Relaxed surfaces of C12Hf8Zr8F9 (P-3m1)

Miller indices refer to the conventional cell with roughly a = 6.7 Å, c = 12.4 Å. A slab's termination, or an adsorbate's site, needn't be the most stable one. Unless it was free, the lattice is the bulk crystal's, which may come from another functional.

A (0001) slab (24 C, 18 F, 16 Hf and 16 Zr atoms), relaxed in RPBE:
74
Lattice="6.7228 0 0 0 11.6442 0 0 0 27.763" pbc="T T F"
F 0 0.496 8
F 0 2.951 8.522
F 3.361 1.977 8.683
F 1.748 4.992 8.717
F 4.975 4.992 8.717
F 0 7.745 8.709
F 3.361 7.74 8.716
F 1.888 10.468 8.696
F 4.834 10.468 8.696
Zr 0 11.619 9.895
Zr 1.648 2.945 9.963
Zr 5.075 2.945 9.963
Zr 0 5.833 10.037
Zr 3.361 5.834 10.045
Zr 1.691 8.716 10.029
Zr 5.032 8.716 10.029
Zr 3.361 11.625 9.976
C 1.667 0.979 11.071
C 5.055 0.979 11.071
C 3.361 3.879 11.129
C 0 9.694 11.127
C 0 3.902 11.188
C 1.675 6.784 11.184
C 5.048 6.784 11.184
C 3.361 9.699 11.172
Hf 0 1.949 12.573
Hf 3.361 1.95 12.574
Hf 1.675 4.848 12.623
Hf 5.048 4.848 12.623
Hf 0 7.753 12.62
Hf 3.361 7.757 12.623
Hf 1.682 10.675 12.582
Hf 5.041 10.675 12.582
C 0 0.007 13.85
C 3.361 0.006 13.856
C 1.681 2.911 13.881
C 5.042 2.911 13.881
C 0 5.816 13.907
C 3.361 5.816 13.913
C 1.681 8.733 13.881
C 5.042 8.733 13.881
Hf 1.686 0.974 15.14
Hf 5.036 0.974 15.14
Hf 0 9.709 15.14
Hf 3.361 9.713 15.143
Hf 0 3.872 15.189
Hf 3.361 3.873 15.19
Hf 1.679 6.791 15.181
Hf 5.043 6.791 15.181
C 0 1.943 16.634
C 3.361 1.92 16.575
C 0 7.767 16.591
C 3.361 7.772 16.636
C 1.686 10.682 16.579
C 5.036 10.682 16.579
C 1.694 4.843 16.692
C 5.029 4.843 16.692
Zr 1.67 8.751 17.734
Zr 5.053 8.751 17.734
Zr 0 11.632 17.718
Zr 3.361 11.633 17.726
Zr 1.713 2.877 17.8
Zr 5.01 2.877 17.8
Zr 0 5.841 17.787
Zr 3.361 5.847 17.868
F 1.614 0.83 19.046
F 5.109 0.83 19.046
F 0 9.726 19.047
F 0 3.845 19.08
F 1.473 6.998 19.067
F 5.25 6.998 19.067
F 3.361 9.722 19.054
F 3.361 2.871 19.241
F 3.361 5.326 19.763

A (0001) slab with CO added as an adsorbate (25 C, 18 F, 16 Hf, 1 O and 16 Zr atoms), relaxed in RPBE with the first 41 atoms held:
76
Lattice="6.7228 0 0 0 11.6442 0 0 0 27.763" pbc="T T F"
F 0 0.496 6.75
F 0 2.951 7.272
F 3.361 1.977 7.433
F 1.888 10.468 7.446
F 4.834 10.468 7.446
F 1.748 4.992 7.467
F 4.975 4.992 7.467
F 0 7.745 7.459
F 3.361 7.74 7.466
Zr 0 11.619 8.645
Zr 1.648 2.945 8.713
Zr 5.075 2.945 8.713
Zr 3.361 11.625 8.726
Zr 0 5.833 8.787
Zr 3.361 5.834 8.795
Zr 1.691 8.716 8.779
Zr 5.032 8.716 8.779
C 1.667 0.979 9.821
C 5.055 0.979 9.821
C 0 3.902 9.938
C 3.361 3.879 9.879
C 1.675 6.784 9.934
C 5.048 6.784 9.934
C 0 9.694 9.877
C 3.361 9.699 9.922
Hf 0 1.949 11.323
Hf 3.361 1.95 11.324
Hf 1.682 10.675 11.332
Hf 5.041 10.675 11.332
Hf 1.675 4.848 11.373
Hf 5.048 4.848 11.373
Hf 0 7.753 11.37
Hf 3.361 7.757 11.373
C 0 0.007 12.6
C 3.361 0.006 12.606
C 1.681 2.911 12.631
C 5.042 2.911 12.631
C 1.681 8.733 12.631
C 5.042 8.733 12.631
C 0 5.816 12.657
C 3.361 5.816 12.663
Hf 1.693 0.985 13.904
Hf 5.035 0.973 13.892
Hf 0.012 3.87 13.947
Hf 3.36 3.871 13.942
Hf 1.673 6.784 13.931
Hf 5.04 6.788 13.931
Hf 3.361 9.716 13.895
Hf 6.72 9.711 13.89
C 3.359 1.924 15.335
C 1.703 10.686 15.336
C 5.038 10.672 15.337
C 0.035 1.957 15.422
C 5.034 4.848 15.424
C 1.664 4.85 15.364
C 3.351 7.764 15.376
C 6.713 7.76 15.359
Zr 3.374 0.014 16.497
Zr 6.719 5.821 16.53
Zr 5.036 8.747 16.488
Zr 1.666 8.758 16.483
Zr 0.017 11.638 16.475
Zr 5.04 2.877 16.55
Zr 1.803 2.972 16.649
Zr 3.325 5.825 16.553
F 5.182 0.685 17.825
F 1.614 0.807 17.812
F 6.595 3.861 17.844
F 5.029 6.826 17.833
F 1.533 7.051 17.837
F 3.364 9.695 17.802
F 6.711 9.676 17.804
F 3.551 2.579 18.058
F 2.408 4.689 18.085
O 1.749 8.936 21.12
C 0.901 8.458 21.713

A (0001) slab with CO added as an adsorbate (25 C, 18 F, 16 Hf, 1 O and 16 Zr atoms), relaxed in RPBE with the first 41 atoms held:
76
Lattice="6.7228 0 0 0 11.6442 0 0 0 27.763" pbc="T T F"
F 0 0.496 6.75
F 0 2.951 7.272
F 3.361 1.977 7.433
F 1.888 10.468 7.446
F 4.834 10.468 7.446
F 1.748 4.992 7.467
F 4.975 4.992 7.467
F 0 7.745 7.459
F 3.361 7.74 7.466
Zr 0 11.619 8.645
Zr 1.648 2.945 8.713
Zr 5.075 2.945 8.713
Zr 3.361 11.625 8.726
Zr 0 5.833 8.787
Zr 3.361 5.834 8.795
Zr 1.691 8.716 8.779
Zr 5.032 8.716 8.779
C 1.667 0.979 9.821
C 5.055 0.979 9.821
C 0 3.902 9.938
C 3.361 3.879 9.879
C 1.675 6.784 9.934
C 5.048 6.784 9.934
C 0 9.694 9.877
C 3.361 9.699 9.922
Hf 0 1.949 11.323
Hf 3.361 1.95 11.324
Hf 1.682 10.675 11.332
Hf 5.041 10.675 11.332
Hf 1.675 4.848 11.373
Hf 5.048 4.848 11.373
Hf 0 7.753 11.37
Hf 3.361 7.757 11.373
C 0 0.007 12.6
C 3.361 0.006 12.606
C 1.681 2.911 12.631
C 5.042 2.911 12.631
C 1.681 8.733 12.631
C 5.042 8.733 12.631
C 0 5.816 12.657
C 3.361 5.816 12.663
Hf 1.688 0.973 13.892
Hf 5.03 0.985 13.904
Hf 3.363 3.871 13.942
Hf 6.711 3.87 13.947
Hf 1.683 6.788 13.931
Hf 5.049 6.784 13.93
Hf 0.003 9.711 13.89
Hf 3.362 9.716 13.895
C 3.364 1.924 15.336
C 1.685 10.672 15.336
C 5.021 10.686 15.336
C 6.688 1.957 15.423
C 1.69 4.848 15.423
C 5.059 4.85 15.365
C 0.01 7.76 15.359
C 3.372 7.764 15.376
Zr 3.349 0.014 16.496
Zr 0.005 5.821 16.53
Zr 1.687 8.747 16.488
Zr 5.057 8.757 16.482
Zr 6.706 11.638 16.476
Zr 1.682 2.877 16.551
Zr 3.399 5.825 16.553
Zr 4.92 2.972 16.65
F 1.543 0.682 17.824
F 5.104 0.803 17.809
F 0.13 3.869 17.841
F 1.694 6.826 17.833
F 5.188 7.051 17.836
F 0.011 9.676 17.803
F 3.36 9.694 17.804
F 3.17 2.58 18.061
F 4.313 4.689 18.088
C 5.283 2.647 21.21
O 4.574 2.992 22.033

A (0001) slab (24 C, 18 F, 16 Hf and 16 Zr atoms), relaxed in RPBE with the first 41 atoms held:
74
Lattice="6.7228 0 0 0 11.6442 0 0 0 27.763" pbc="T T F"
F 0 0.496 6.75
F 0 2.951 7.272
F 3.361 1.977 7.433
F 1.888 10.468 7.446
F 4.834 10.468 7.446
F 1.748 4.992 7.467
F 4.975 4.992 7.467
F 0 7.745 7.459
F 3.361 7.74 7.466
Zr 0 11.619 8.645
Zr 1.648 2.945 8.713
Zr 5.075 2.945 8.713
Zr 3.361 11.625 8.726
Zr 0 5.833 8.787
Zr 3.361 5.834 8.795
Zr 1.691 8.716 8.779
Zr 5.032 8.716 8.779
C 1.667 0.979 9.821
C 5.055 0.979 9.821
C 0 3.902 9.938
C 3.361 3.879 9.879
C 1.675 6.784 9.934
C 5.048 6.784 9.934
C 0 9.694 9.877
C 3.361 9.699 9.922
Hf 0 1.949 11.323
Hf 3.361 1.95 11.324
Hf 1.682 10.675 11.332
Hf 5.041 10.675 11.332
Hf 1.675 4.848 11.373
Hf 5.048 4.848 11.373
Hf 0 7.753 11.37
Hf 3.361 7.757 11.373
C 0 0.007 12.6
C 3.361 0.006 12.606
C 1.681 2.911 12.631
C 5.042 2.911 12.631
C 1.681 8.733 12.631
C 5.042 8.733 12.631
C 0 5.816 12.657
C 3.361 5.816 12.663
Hf 1.688 0.973 13.892
Hf 5.03 0.985 13.904
Hf 3.363 3.871 13.942
Hf 6.711 3.87 13.947
Hf 1.683 6.788 13.931
Hf 5.049 6.784 13.93
Hf 0.003 9.711 13.89
Hf 3.362 9.716 13.895
C 3.364 1.924 15.336
C 1.685 10.672 15.336
C 5.021 10.686 15.336
C 6.688 1.957 15.423
C 1.69 4.848 15.423
C 5.059 4.85 15.365
C 0.01 7.76 15.359
C 3.372 7.764 15.376
Zr 3.349 0.014 16.496
Zr 0.005 5.821 16.53
Zr 1.687 8.747 16.488
Zr 5.057 8.757 16.482
Zr 6.706 11.638 16.476
Zr 1.682 2.877 16.551
Zr 3.399 5.825 16.553
Zr 4.92 2.972 16.65
F 1.543 0.682 17.824
F 5.104 0.803 17.809
F 0.13 3.869 17.841
F 1.694 6.826 17.833
F 5.188 7.051 17.836
F 0.011 9.676 17.803
F 3.36 9.694 17.804
F 3.17 2.58 18.061
F 4.313 4.689 18.088
